Relaxed structures from a DFT study of the aqueous oxidation of the Si-H bond of Si(GeH3)F2-H (a cluster model of SiGe) by HO2⁻; 3 further explicit waters, multistep oxidation

They can include metastable forms and fragments. Learned potentials proposed many of the starting structures.

The reactants' complex (2 F, 1 Ge, 11 H, 5 O and 1 Si atoms, charge -1, singlet), relaxed in B3LYP-D4 in a continuum of water:
20
pbc="F F F"
F -0.21 -0.658 1.987
Si -1.648 -0.746 1.239
F -2.593 -1.224 2.495
Ge -2.483 1.39 0.592
H -1.687 -1.918 0.351
O 1.24 -0.315 -0.742
O -0.192 -0.046 -0.794
O 2.241 0.904 -2.854
O 1.946 1.394 1.153
O 1.498 -2.806 0.073
H -1.39 2.454 0.793
H -2.899 1.359 -0.889
H -3.713 1.763 1.445
H -0.489 -0.558 -1.565
H 1.856 0.454 -2.04
H 2.315 1.838 -2.608
H 1.689 0.741 0.433
H 1.381 1.146 1.899
H 1.396 -1.858 -0.255
H 1.744 -3.315 -0.712

The products' complex (2 F, 1 Ge, 11 H, 5 O and 1 Si atoms, charge -1, singlet), relaxed in B3LYP-D4 in a continuum of water:
20
pbc="F F F"
F 0.152 -0.23 2.671
Si 0.094 -0.605 0.961
F 0.037 -0.966 -0.732
Ge 0.773 -2.841 1.491
H 1.545 1.043 1.445
O 1.237 0.597 0.642
O -0.371 0.789 -2.822
O -1.538 -0.183 0.899
O 1.437 2.39 -1.43
O -2.582 1.43 -1.147
H -0.21 -3.519 2.48
H 2.151 -2.865 2.202
H 0.897 -3.8 0.281
H -0.246 0.05 -2.193
H -2.257 0.871 -0.407
H -1.887 0.1 1.758
H 1.035 3.213 -1.116
H 1.364 1.765 -0.668
H 0.263 1.46 -2.48
H -1.896 1.301 -1.836

An intermediate (2 F, 1 Ge, 11 H, 5 O and 1 Si atoms, charge -1, singlet), relaxed in B3LYP-D4 in a continuum of water:
20
pbc="F F F"
F -1.213 1.113 -1.268
Si -1.946 0.622 0.152
F -3.457 0.473 -0.682
Ge -2.069 -1.742 0.624
H -2.448 1.776 0.937
O 0.221 1.91 1.236
O -0.389 0.594 1.049
O 3.13 -0.101 -1.146
O 1.448 2.073 -1.196
O 1.741 -1.079 0.973
H -2.199 -2.541 -0.697
H -0.898 -2.379 1.408
H -3.354 -2.06 1.431
H 0.932 -0.504 0.994
H 3.019 -0.68 -1.915
H 2.071 1.306 -1.248
H 0.752 2.017 0.401
H 0.614 1.739 -1.569
H 2.649 -0.555 -0.406
H 1.395 -1.983 0.92

An intermediate (2 F, 1 Ge, 11 H, 5 O and 1 Si atoms, charge -1, singlet), relaxed in B3LYP-D4 in a continuum of water:
20
pbc="F F F"
F -0.205 2.077 -3.249
Si -0.504 1.135 -1.868
F -1.065 -0.135 -2.76
Ge 1.785 1.065 -1.179
H -1.515 2.058 -1.321
O -0.607 0.63 0.9
O -1.04 -0.015 -0.334
O -2.747 0.453 2.429
O 0.847 -1.157 2.189
O -0.012 -2.43 -0.066
H 2.707 1.141 -2.421
H 2.172 -0.21 -0.403
H 2.148 2.28 -0.296
H -0.647 -0.947 -0.307
H -1.927 0.512 1.846
H -2.65 -0.384 2.906
H 0.336 -0.422 1.723
H 1.777 -0.892 2.139
H 0.444 -2.173 0.775
H 0.702 -2.587 -0.703
